Relaxed structures from a DFT study of interstitial H at the I2 stacking fault on (0001) in GaN (P63mc)

They can include metastable forms and reference structures, such as a clean host or a free molecule. Learned potentials proposed many of the starting structures, and made any amorphous part.

A guest at one site (Ga120HN120, charge +1), relaxed in r2SCAN:
241
Lattice="9.551 -5.5143 0 0 11.0286 0 -1.5918 -0.9191 25.9299" pbc="T T T"
N 0.182 0.034 1.838
H 9.158 4.706 1.841
N 4.769 -2.759 1.945
N 7.951 -2.768 1.941
N 3.239 0.013 1.935
N 6.381 -0.012 1.938
N 1.576 2.745 1.944
N 4.772 2.764 1.95
N -0.01 5.528 1.947
N 3.148 5.52 1.938
N 6.306 5.53 1.947
N 1.589 8.283 1.944
N 7.945 2.77 1.958
Ga 6.353 -3.659 2.603
Ga 1.717 -0.932 2.606
Ga 4.8 -0.926 2.591
Ga 7.966 -0.921 2.592
Ga 3.18 1.841 2.59
Ga 6.334 1.794 2.594
Ga -0.02 1.857 2.597
Ga 1.568 4.593 2.588
Ga 4.692 4.596 2.595
Ga 0.005 7.359 2.606
Ga 3.178 7.35 2.59
Ga 7.572 4.441 2.778
N 6.357 -3.677 4.548
N 1.592 -0.92 4.537
N 4.771 -0.921 4.54
N 7.954 -0.925 4.54
N -0.013 1.823 4.531
N 3.176 1.836 4.538
N 6.36 1.834 4.542
N 1.58 4.588 4.537
N 4.763 4.595 4.544
N 3.175 7.35 4.54
N -0.008 7.353 4.549
N 7.921 4.585 4.604
Ga 4.762 -2.755 5.195
Ga 7.95 -2.76 5.196
Ga 0.002 -0.003 5.187
Ga 3.186 0.003 5.198
Ga 6.362 -0.01 5.196
Ga 7.952 2.719 5.233
Ga 1.584 2.752 5.188
Ga 4.764 2.754 5.196
Ga -0.007 5.507 5.193
Ga 3.164 5.513 5.195
Ga 6.321 5.538 5.243
Ga 1.588 8.267 5.197
N 4.767 -2.758 7.139
N 7.952 -2.76 7.137
N -0.01 -0.006 7.128
N 3.177 -0.001 7.138
N 6.361 -0.002 7.139
N 1.582 2.753 7.131
N 4.768 2.756 7.139
N -0.007 5.513 7.137
N 3.174 5.512 7.138
N 1.584 8.27 7.138
N 7.951 2.75 7.158
N 6.352 5.516 7.164
Ga 6.358 -3.669 7.799
Ga 1.585 -0.921 7.787
Ga 4.768 -0.921 7.789
Ga 7.953 -0.921 7.788
Ga -0.008 1.834 7.785
Ga 3.174 1.837 7.787
Ga 6.354 1.832 7.797
Ga 1.582 4.591 7.786
Ga 4.759 4.591 7.799
Ga 7.952 4.594 7.794
Ga -0.002 7.347 7.796
Ga 3.177 7.351 7.789
N 6.362 -3.674 9.738
N 1.586 -0.919 9.73
N 4.77 -0.919 9.733
N 7.954 -0.919 9.732
N -0.005 1.836 9.729
N 3.178 1.838 9.731
N 6.36 1.837 9.738
N 1.586 4.594 9.731
N 4.768 4.594 9.739
N 7.954 4.596 9.735
N -0.004 7.352 9.737
N 3.178 7.352 9.733
Ga 4.769 -2.756 10.38
Ga 7.956 -2.757 10.379
Ga -0.004 0 10.379
Ga 3.178 0.001 10.376
Ga 6.362 -0.002 10.379
Ga 1.586 2.757 10.376
Ga 4.769 2.756 10.381
Ga 7.954 2.757 10.379
Ga -0.005 5.513 10.379
Ga 3.176 5.515 10.379
Ga 6.362 5.515 10.379
Ga 1.588 8.272 10.379
N 4.773 -2.755 12.327
N 7.958 -2.755 12.326
N -0.002 0.002 12.326
N 3.181 0.002 12.324
N 6.365 0.001 12.326
N 1.589 2.759 12.324
N 4.772 2.759 12.328
N 7.957 2.759 12.326
N -0.002 5.516 12.326
N 3.18 5.517 12.326
N 6.365 5.516 12.326
N 1.59 8.274 12.326
Ga 7.957 -4.593 12.969
Ga 3.181 -1.835 12.97
Ga 6.366 -1.837 12.97
Ga 1.59 0.922 12.969
Ga 4.773 0.921 12.969
Ga 7.957 0.921 12.969
Ga -0.002 3.678 12.969
Ga 3.181 3.679 12.969
Ga 6.365 3.678 12.97
Ga 1.589 6.436 12.97
Ga 4.773 6.435 12.97
Ga -0.002 9.193 12.97
N 7.96 -4.591 14.92
N 3.184 -1.834 14.92
N 6.368 -1.834 14.92
N 1.592 0.923 14.919
N 4.776 0.923 14.919
N 7.96 0.923 14.92
N 0.001 3.68 14.92
N 3.184 3.681 14.919
N 6.368 3.68 14.92
N 1.592 6.438 14.92
N 4.776 6.437 14.92
N 0 9.195 14.92
Ga 6.368 -3.672 15.561
Ga 1.593 -0.915 15.561
Ga 4.777 -0.914 15.561
Ga 7.96 -0.915 15.56
Ga 0.001 1.843 15.561
Ga 3.185 1.843 15.56
Ga 6.368 1.843 15.561
Ga 1.593 4.6 15.561
Ga 4.776 4.599 15.561
Ga 7.96 4.6 15.561
Ga 0 7.357 15.561
Ga 3.184 7.357 15.56
N 6.37 -3.67 17.513
N 1.595 -0.913 17.513
N 4.779 -0.912 17.512
N 7.963 -0.912 17.512
N 0.003 1.845 17.512
N 3.188 1.845 17.512
N 6.37 1.845 17.513
N 1.596 4.601 17.512
N 4.779 4.601 17.513
N 7.962 4.601 17.514
N 0.003 7.359 17.513
N 3.187 7.359 17.511
Ga 7.963 -4.589 18.147
Ga 3.189 -1.832 18.146
Ga 6.371 -1.831 18.146
Ga 1.596 0.926 18.145
Ga 4.779 0.926 18.148
Ga 7.962 0.925 18.147
Ga 0.004 3.684 18.146
Ga 3.187 3.683 18.148
Ga 6.371 3.683 18.149
Ga 1.596 6.439 18.146
Ga 4.779 6.439 18.146
Ga 0.004 9.197 18.147
N 7.965 -4.586 20.103
N 3.193 -1.831 20.1
N 6.374 -1.828 20.101
N 1.6 0.929 20.098
N 4.782 0.928 20.104
N 7.963 0.927 20.102
N 0.006 3.687 20.101
N 3.19 3.685 20.104
N 6.374 3.685 20.105
N 1.599 6.441 20.101
N 4.78 6.44 20.101
N 0.007 9.198 20.104
Ga 6.37 -3.666 20.729
Ga 1.603 -0.909 20.727
Ga 4.783 -0.91 20.734
Ga 7.965 -0.91 20.735
Ga 0.01 1.849 20.727
Ga 3.191 1.847 20.735
Ga 6.373 1.846 20.736
Ga 1.599 4.604 20.735
Ga 4.781 4.604 20.735
Ga 7.966 4.604 20.732
Ga 0.006 7.357 20.729
Ga 3.19 7.36 20.733
N 6.369 -3.662 22.686
N 1.61 -0.906 22.682
N 4.786 -0.907 22.693
N 7.967 -0.907 22.694
N 3.193 1.848 22.694
N 6.375 1.849 22.697
N 0.014 1.854 22.683
N 1.601 4.605 22.693
N 4.784 4.605 22.696
N 7.972 4.607 22.696
N 0.008 7.354 22.686
N 3.192 7.361 22.691
Ga 7.968 -4.568 23.294
Ga 3.197 -1.829 23.319
Ga 6.376 -1.826 23.322
Ga 1.6 0.93 23.32
Ga 4.782 0.929 23.325
Ga 7.967 0.929 23.326
Ga 0.008 3.689 23.322
Ga 3.19 3.685 23.324
Ga 6.375 3.687 23.317
Ga 1.601 6.442 23.322
Ga 4.782 6.444 23.322
Ga 0.026 9.193 23.294
N 0.041 9.192 25.248
N 7.97 -4.553 25.252
N 3.202 -1.832 25.277
N 6.377 -1.829 25.282
N 1.599 0.93 25.281
N 4.784 0.933 25.29
N 7.962 0.935 25.292
N 0.006 3.691 25.282
N 3.193 3.686 25.287
N 6.393 3.701 25.294
N 1.599 6.443 25.282
N 4.782 6.44 25.286
Ga -1.531 -0.873 25.78
Ga 3.189 -3.668 25.916
Ga 6.37 -3.665 25.91
Ga 1.619 -0.909 25.906
Ga 4.788 -0.912 25.91
Ga 3.188 1.848 25.917
Ga 0.011 1.857 25.912
Ga 6.372 1.857 25.909
Ga -1.587 4.607 25.918
Ga 1.595 4.607 25.91
Ga 4.784 4.605 25.906
Ga 0.01 7.363 25.911

A guest at one site (Ga120HN120, charge +1), relaxed in r2SCAN:
241
Lattice="9.551 -5.5143 0 0 11.0286 0 -1.5918 -0.9191 25.9299" pbc="T T T"
N 4.776 -2.756 1.949
N 7.961 -2.757 1.949
N 7.959 2.757 1.949
N 0.002 5.514 1.949
N 6.367 5.514 1.949
N 1.592 8.273 1.949
N 0.001 0.001 1.951
N 3.184 0.002 1.954
N 6.367 0.001 1.952
N 1.594 2.757 1.954
N 4.775 2.757 1.954
N 3.184 5.514 1.952
Ga 6.368 -3.676 2.579
Ga 1.593 -0.919 2.583
Ga 4.776 -0.919 2.583
Ga 7.96 -0.919 2.579
Ga 0.001 1.839 2.583
Ga 3.184 1.839 2.587
Ga 6.368 1.839 2.583
Ga 1.592 4.596 2.583
Ga 4.776 4.596 2.583
Ga 7.96 4.596 2.579
Ga 0.001 7.353 2.579
Ga 3.184 7.353 2.579
N 6.368 -3.676 4.536
N 1.594 -0.918 4.545
N 4.774 -0.918 4.545
N 7.959 -0.918 4.536
N 0.002 1.84 4.545
N 6.367 1.84 4.545
N 1.592 4.594 4.545
N 4.777 4.594 4.545
N 7.961 4.596 4.536
N 0.001 7.353 4.536
N 3.184 7.352 4.536
N 3.184 1.839 4.558
Ga 4.776 -2.761 5.167
Ga 7.956 -2.755 5.167
Ga -0.001 -0.001 5.169
Ga 3.184 -0.005 5.171
Ga 6.37 -0.001 5.169
Ga 1.588 2.76 5.171
Ga 4.781 2.76 5.171
Ga 7.963 2.76 5.167
Ga -0.003 5.517 5.167
Ga 3.184 5.517 5.169
Ga 6.371 5.517 5.167
Ga 1.593 8.268 5.167
N 4.775 -2.759 7.125
N 7.958 -2.755 7.125
N -0.002 -0.001 7.127
N 6.37 -0.001 7.127
N 7.962 2.76 7.125
N -0.002 5.515 7.125
N 3.184 5.517 7.128
N 6.371 5.515 7.125
N 1.593 8.269 7.125
N 3.184 0.002 7.16
N 1.594 2.757 7.16
N 4.775 2.757 7.16
Ga 3.184 1.839 7.685
Ga 6.368 -3.676 7.759
Ga 1.577 -0.93 7.759
Ga 4.792 -0.93 7.759
Ga 7.962 -0.92 7.765
Ga -0.017 1.831 7.759
Ga 6.386 1.831 7.759
Ga 1.59 4.615 7.759
Ga 4.778 4.615 7.759
Ga 7.957 4.594 7.765
Ga 0.001 7.353 7.759
Ga 3.184 7.356 7.765
N 6.368 -3.676 9.714
N 1.572 -0.94 9.712
N 4.797 -0.94 9.712
N 7.96 -0.919 9.719
N -0.028 1.831 9.712
N 6.397 1.831 9.712
N 1.584 4.624 9.712
N 4.784 4.624 9.712
N 7.96 4.596 9.719
N 0.001 7.353 9.714
N 3.184 7.353 9.719
N 3.184 1.839 9.874
Ga 4.782 -2.78 10.367
Ga 7.937 -2.751 10.367
Ga 3.184 -0.151 10.355
Ga -0.006 -0.003 10.369
Ga 6.375 -0.003 10.37
Ga 1.461 2.833 10.355
Ga 4.908 2.833 10.355
Ga 7.983 2.764 10.367
Ga -0.016 5.532 10.367
Ga 3.184 5.522 10.37
Ga 6.385 5.532 10.367
Ga 1.586 8.249 10.367
H 3.185 1.839 10.907
N 4.777 -2.757 12.315
N 7.959 -2.757 12.315
N -0.002 -0.001 12.314
N 3.184 -0.003 12.299
N 6.371 -0.001 12.314
N 1.59 2.759 12.299
N 4.779 2.759 12.299
N 7.961 2.757 12.315
N 0.001 5.515 12.315
N 3.184 5.518 12.314
N 6.368 5.515 12.315
N 1.592 8.271 12.315
Ga 7.959 -4.594 12.968
Ga 3.184 -1.846 12.974
Ga 6.368 -1.839 12.968
Ga 1.582 0.913 12.964
Ga 4.786 0.913 12.964
Ga 7.961 0.92 12.968
Ga -0.007 3.681 12.974
Ga 3.184 3.688 12.964
Ga 6.376 3.681 12.974
Ga 1.591 6.434 12.968
Ga 4.778 6.434 12.968
Ga 0.001 9.189 12.968
N 7.96 -4.595 14.913
N 3.184 -1.837 14.914
N 6.368 -1.838 14.913
N 1.593 0.92 14.906
N 4.775 0.92 14.906
N 7.96 0.919 14.913
N 0.001 3.676 14.914
N 3.184 3.676 14.906
N 6.368 3.676 14.914
N 1.593 6.434 14.913
N 4.776 6.434 14.913
N 0.001 9.191 14.913
Ga 6.368 -3.676 15.565
Ga 1.592 -0.919 15.564
Ga 4.777 -0.919 15.564
Ga 7.959 -0.918 15.565
Ga 0 1.838 15.564
Ga 3.184 1.838 15.56
Ga 6.368 1.838 15.564
Ga 1.593 4.596 15.564
Ga 4.776 4.596 15.564
Ga 7.961 4.596 15.565
Ga 0.001 7.353 15.565
Ga 3.184 7.352 15.565
N 6.368 -3.676 17.509
N 1.593 -0.918 17.508
N 4.776 -0.918 17.508
N 7.96 -0.919 17.509
N 0.001 1.838 17.508
N 3.184 1.838 17.505
N 6.367 1.838 17.508
N 1.593 4.595 17.508
N 4.776 4.595 17.508
N 7.96 4.595 17.509
N 0.001 7.353 17.509
N 3.184 7.353 17.509
Ga 7.96 -4.595 18.155
Ga 3.184 -1.837 18.154
Ga 6.368 -1.838 18.155
Ga 1.593 0.92 18.154
Ga 4.776 0.92 18.154
Ga 7.96 0.919 18.155
Ga 0.001 3.676 18.154
Ga 3.184 3.676 18.154
Ga 6.368 3.676 18.154
Ga 1.593 6.433 18.155
Ga 4.776 6.433 18.155
Ga 0.001 9.191 18.155
N 7.96 -4.595 20.103
N 3.184 -1.838 20.102
N 6.368 -1.838 20.103
N 1.593 0.919 20.102
N 4.776 0.919 20.102
N 7.96 0.919 20.103
N 0.001 3.676 20.102
N 3.184 3.676 20.102
N 6.368 3.676 20.102
N 1.593 6.433 20.103
N 4.776 6.433 20.103
N 0.001 9.191 20.103
Ga 6.368 -3.676 20.745
Ga 1.593 -0.919 20.745
Ga 4.776 -0.919 20.745
Ga 7.96 -0.919 20.745
Ga 0.001 1.838 20.745
Ga 3.184 1.838 20.745
Ga 6.368 1.838 20.745
Ga 1.593 4.595 20.745
Ga 4.776 4.595 20.745
Ga 7.96 4.596 20.745
Ga 0.001 7.353 20.745
Ga 3.184 7.353 20.745
N 6.368 -3.676 22.696
N 1.592 -0.918 22.696
N 4.776 -0.919 22.696
N 7.96 -0.919 22.696
N 0.001 1.838 22.696
N 3.184 1.838 22.696
N 6.368 1.838 22.696
N 1.593 4.595 22.696
N 4.776 4.595 22.696
N 7.96 4.596 22.696
N 0.001 7.353 22.696
N 3.184 7.353 22.696
Ga 7.96 -4.595 23.334
Ga 3.184 -1.837 23.335
Ga 6.368 -1.838 23.334
Ga 1.592 0.919 23.335
Ga 4.776 0.919 23.335
Ga 7.96 0.919 23.334
Ga 0.001 3.676 23.335
Ga 3.184 3.676 23.335
Ga 6.368 3.677 23.334
Ga 1.593 6.433 23.334
Ga 4.776 6.434 23.334
Ga 0.001 9.191 23.334
N 7.961 -4.595 25.289
N 3.184 -1.837 25.289
N 6.368 -1.837 25.289
N 1.592 0.919 25.29
N 4.775 0.92 25.289
N 7.96 0.919 25.288
N 0.001 3.676 25.289
N 3.184 3.676 25.289
N 6.368 3.677 25.289
N 1.592 6.433 25.289
N 4.776 6.434 25.288
N 0.001 9.192 25.289
Ga 3.184 -3.675 25.922
Ga 6.368 -3.676 25.922
Ga -1.591 -0.918 25.923
Ga 1.592 -0.918 25.925
Ga 4.776 -0.918 25.923
Ga 0.001 1.838 25.925
Ga 3.184 1.838 25.925
Ga 6.368 1.838 25.922
Ga -1.591 4.595 25.922
Ga 1.592 4.595 25.923
Ga 4.776 4.595 25.922
Ga 0.001 7.353 25.922

A guest at one site (Ga120HN120, charge +1), relaxed in r2SCAN:
241
Lattice="9.551 -5.5143 0 0 11.0286 0 -1.5918 -0.9191 25.9299" pbc="T T T"
Ga 0.001 0.005 -0.002
N 4.776 -2.752 1.944
N 6.368 0.005 1.945
N 4.776 2.762 1.944
N 0.001 5.519 1.944
N 3.184 5.519 1.945
N 7.962 -2.753 1.953
N 0.001 0.005 1.958
N 3.183 0.003 1.953
N 1.59 2.761 1.953
N 7.959 2.764 1.954
N 6.37 5.517 1.954
N 1.593 8.279 1.953
Ga 6.366 -3.67 2.574
Ga 1.591 -0.914 2.587
Ga 4.779 -0.916 2.576
Ga 7.96 -0.911 2.576
Ga 0.001 1.842 2.587
Ga 3.187 1.844 2.574
Ga 6.365 1.842 2.576
Ga 1.592 4.603 2.576
Ga 4.773 4.598 2.576
Ga 7.961 4.601 2.587
Ga 0.001 7.355 2.574
Ga 3.187 7.356 2.576
N 6.363 -3.668 4.53
N 4.781 -0.917 4.532
N 7.96 -0.909 4.532
N 3.19 1.846 4.53
N 6.364 1.84 4.532
N 1.593 4.605 4.532
N 4.772 4.598 4.532
N 0.001 7.351 4.53
N 3.189 7.355 4.532
N 1.591 -0.913 4.557
N 0.001 1.841 4.557
N 7.962 4.601 4.557
Ga 4.773 -2.75 5.169
Ga 7.947 -2.743 5.152
Ga 0.001 0.005 5.181
Ga 3.199 0.012 5.152
Ga 6.368 0.005 5.168
Ga 7.958 2.746 5.152
Ga 1.605 2.771 5.152
Ga 4.779 2.764 5.169
Ga 0.001 5.516 5.169
Ga 3.184 5.519 5.168
Ga 6.353 5.526 5.152
Ga 1.594 8.26 5.152
N 4.773 -2.75 7.128
N 7.938 -2.734 7.108
N 3.211 0.015 7.108
N 6.368 0.005 7.127
N 7.955 2.734 7.108
N 1.615 2.78 7.108
N 4.78 2.764 7.128
N 0.001 5.515 7.128
N 3.184 5.519 7.127
N 6.342 5.53 7.108
N 1.597 8.248 7.108
N 0.001 0.005 7.211
Ga 1.669 -0.958 7.683
Ga 0.001 1.932 7.683
Ga 7.883 4.556 7.683
Ga 6.361 -3.667 7.763
Ga 4.789 -0.916 7.77
Ga 7.955 -0.902 7.77
Ga 3.191 1.847 7.763
Ga 6.36 1.833 7.77
Ga 1.597 4.612 7.77
Ga 4.764 4.598 7.77
Ga 0.001 7.35 7.763
Ga 3.192 7.348 7.77
N 6.367 -3.671 9.718
N 1.629 -0.935 9.671
N 4.774 -0.912 9.725
N 7.959 -0.917 9.725
Ga 0.001 0.005 9.662
N 3.185 1.843 9.718
N 6.371 1.844 9.725
N 0.001 1.885 9.671
N 1.593 4.597 9.725
N 4.779 4.603 9.725
N 7.923 4.579 9.671
N 0.001 7.357 9.718
N 3.181 7.358 9.725
Ga 7.946 -2.751 10.369
Ga 4.772 -2.75 10.367
Ga 3.192 0.016 10.369
Ga 6.368 0.005 10.368
Ga 1.606 2.763 10.369
Ga 4.781 2.765 10.367
Ga 7.966 2.75 10.369
Ga 0.001 5.514 10.367
Ga 3.184 5.519 10.368
Ga 6.36 5.53 10.369
Ga 1.587 8.264 10.369
H 0.001 0.004 11.581
N 4.774 -2.751 12.318
N 7.96 -2.756 12.32
N 3.181 0.007 12.32
N 6.368 0.005 12.319
N 1.592 2.758 12.32
N 4.778 2.763 12.318
N 7.963 2.764 12.32
N 0.001 5.517 12.318
N 3.184 5.519 12.319
N 6.372 5.521 12.32
N 1.589 8.278 12.32
N 0.001 0.005 12.59
Ga 7.903 -4.558 13.035
Ga 3.184 -1.833 12.973
Ga 6.362 -1.829 12.971
Ga 4.783 0.927 12.971
Ga 7.959 0.917 12.971
Ga 1.649 0.957 13.035
Ga 0.001 3.681 12.973
Ga 3.19 3.685 12.971
Ga 6.368 3.681 12.973
Ga 1.593 6.431 12.971
Ga 4.77 6.441 12.971
Ga 0.001 9.129 13.036
N 3.182 -1.832 14.92
N 6.366 -1.833 14.919
N 4.777 0.926 14.919
N 7.961 0.922 14.919
N 0.001 3.679 14.92
N 3.187 3.681 14.919
N 6.37 3.682 14.919
N 1.591 6.436 14.919
N 4.775 6.44 14.919
N 7.947 -4.583 14.961
N 1.605 0.931 14.961
N 0.001 9.18 14.961
Ga 6.354 -3.663 15.591
Ga 1.597 -0.917 15.588
Ga 4.775 -0.912 15.571
Ga 7.958 -0.916 15.571
Ga 0.001 1.848 15.588
Ga 6.371 1.842 15.571
Ga 3.198 1.851 15.591
Ga 1.594 4.598 15.571
Ga 4.777 4.602 15.571
Ga 7.955 4.597 15.588
Ga 0.001 7.341 15.591
Ga 3.182 7.356 15.571
N 6.363 -3.669 17.53
N 1.593 -0.915 17.529
N 4.775 -0.913 17.517
N 7.959 -0.916 17.517
N 0.001 1.844 17.529
N 3.189 1.846 17.53
N 6.369 1.843 17.517
N 1.593 4.599 17.517
N 4.777 4.601 17.517
N 7.959 4.599 17.528
N 0.001 7.351 17.53
N 3.183 7.357 17.517
Ga 7.958 -4.589 18.168
Ga 3.186 -1.835 18.166
Ga 6.367 -1.83 18.167
Ga 1.595 0.925 18.168
Ga 4.779 0.923 18.167
Ga 7.958 0.921 18.167
Ga 0.001 3.683 18.166
Ga 3.186 3.684 18.167
Ga 6.366 3.68 18.166
Ga 1.594 6.435 18.167
Ga 4.773 6.438 18.167
Ga 0.001 9.193 18.168
N 7.959 -4.59 20.114
N 3.185 -1.834 20.113
N 6.368 -1.832 20.113
N 1.593 0.924 20.114
N 4.777 0.923 20.113
N 7.959 0.923 20.113
N 0.001 3.682 20.113
N 3.185 3.682 20.113
N 6.367 3.68 20.113
N 1.593 6.437 20.113
N 4.775 6.437 20.113
N 0 9.195 20.114
Ga 6.367 -3.671 20.753
Ga 1.593 -0.915 20.753
Ga 4.776 -0.914 20.754
Ga 7.96 -0.914 20.755
Ga 0 1.843 20.753
Ga 3.185 1.843 20.753
Ga 6.368 1.843 20.754
Ga 1.593 4.6 20.754
Ga 4.776 4.6 20.754
Ga 7.959 4.6 20.753
Ga 0 7.356 20.753
Ga 3.184 7.357 20.755
N 6.368 -3.672 22.702
N 1.592 -0.915 22.702
N 4.776 -0.914 22.703
N 7.96 -0.914 22.704
N 0 1.842 22.702
N 3.184 1.843 22.703
N 6.368 1.843 22.703
N 1.592 4.6 22.703
N 4.777 4.6 22.703
N 7.96 4.6 22.703
N 0 7.357 22.702
N 3.185 7.357 22.704
Ga 7.96 -4.591 23.34
Ga 3.184 -1.833 23.339
Ga 6.368 -1.834 23.339
Ga 1.592 0.924 23.339
Ga 4.777 0.924 23.339
Ga 7.96 0.924 23.34
Ga 0.001 3.68 23.339
Ga 3.185 3.681 23.339
Ga 6.369 3.681 23.341
Ga 1.592 6.438 23.339
Ga 4.777 6.438 23.34
Ga 0 9.195 23.34
N 7.96 -4.592 25.293
N 3.183 -1.833 25.291
N 6.368 -1.835 25.291
N 1.591 0.923 25.292
N 4.777 0.924 25.291
N 7.96 0.925 25.293
N 0.001 3.68 25.291
N 3.185 3.682 25.291
N 6.369 3.682 25.294
N 1.591 6.439 25.291
N 4.777 6.438 25.293
N 0 9.196 25.293
Ga 3.184 -3.671 25.921
Ga 6.369 -3.672 25.926
Ga 1.592 -0.915 25.926
Ga 4.776 -0.914 25.921
Ga 0 1.842 25.926
Ga 3.184 1.843 25.921
Ga 6.368 1.844 25.926
Ga -1.591 4.6 25.921
Ga 1.592 4.6 25.921
Ga 4.777 4.599 25.926
Ga 0.001 7.358 25.926
